Relaxed structures: Mg2Ni3As

One point defect at a time was put into Mg2Ni3As: Ni vacancy; As-on-Ni antisite. The perfect cell has 24 atoms. Its lattice was held, and the atoms relaxed.

A neutral Ni vacancy in Mg2Ni3As (R-3m), 24-atom cell, relaxed in r2SCAN:
{"group": "C2/m", "cell": {"a": 9.426, "b": 9.989, "c": 6.867, "beta": 94.84}, "sites": [["As", "4h", 0, 0.2473, 0.5], ["As", "4i", 0.247, 0, 0.9996], ["Mg", "4i", 0.1228, 0.5, 0.3747], ["Mg", "4i", 0.1262, 0, 0.3758], ["Mg", "8j", 0.1261, 0.2536, 0.1237], ["Ni", "2b", 0, 0.5, 0], ["Ni", "4f", 0.25, 0.25, 0.5], ["Ni", "8j", 0.1255, 0.1233, 0.752], ["Ni", "8j", 0.1265, 0.3739, 0.75]]}

A neutral Ni vacancy in Mg2Ni3As (R-3m), 24-atom cell, relaxed in PBEsol:
{"group": "C2/m", "cell": {"a": 9.405, "b": 9.966, "c": 6.852, "beta": 94.84}, "sites": [["As", "4h", 0, 0.2477, 0.5], ["As", "4i", 0.2459, 0, 0.0004], ["Mg", "4i", 0.1232, 0.5, 0.3746], ["Mg", "4i", 0.1257, 0, 0.3753], ["Mg", "8j", 0.126, 0.2535, 0.1237], ["Ni", "2b", 0, 0.5, 0], ["Ni", "4f", 0.25, 0.25, 0.5], ["Ni", "8j", 0.1255, 0.1234, 0.7516], ["Ni", "8j", 0.1265, 0.374, 0.7504]]}

A neutral As-on-Ni antisite in Mg2Ni3As (R-3m), 24-atom cell, relaxed in r2SCAN:
{"group": "C2/m", "cell": {"a": 9.426, "b": 9.989, "c": 6.867, "beta": 94.84}, "sites": [["As", "2a", 0, 0, 0], ["As", "4h", 0, 0.2473, 0.5], ["As", "4i", 0.2313, 0.5, 0.0061], ["Mg", "4i", 0.1206, 0.5, 0.3761], ["Mg", "4i", 0.1327, 0, 0.3868], ["Mg", "8j", 0.1283, 0.255, 0.1284], ["Ni", "2b", 0, 0.5, 0], ["Ni", "4f", 0.25, 0.25, 0.5], ["Ni", "8j", 0.1211, 0.1248, 0.7584], ["Ni", "8j", 0.1251, 0.3745, 0.7472]]}

A neutral As-on-Ni antisite in Mg2Ni3As (R-3m), 24-atom cell, relaxed in PBEsol:
{"group": "C2/m", "cell": {"a": 9.405, "b": 9.966, "c": 6.852, "beta": 94.84}, "sites": [["As", "2a", 0, 0, 0], ["As", "4h", 0, 0.2475, 0.5], ["As", "4i", 0.2319, 0.5, 0.0061], ["Mg", "4i", 0.1206, 0.5, 0.3759], ["Mg", "4i", 0.1326, 0, 0.3867], ["Mg", "8j", 0.1284, 0.2548, 0.1285], ["Ni", "2b", 0, 0.5, 0], ["Ni", "4f", 0.25, 0.25, 0.5], ["Ni", "8j", 0.1205, 0.1251, 0.7581], ["Ni", "8j", 0.1249, 0.3746, 0.7469]]}
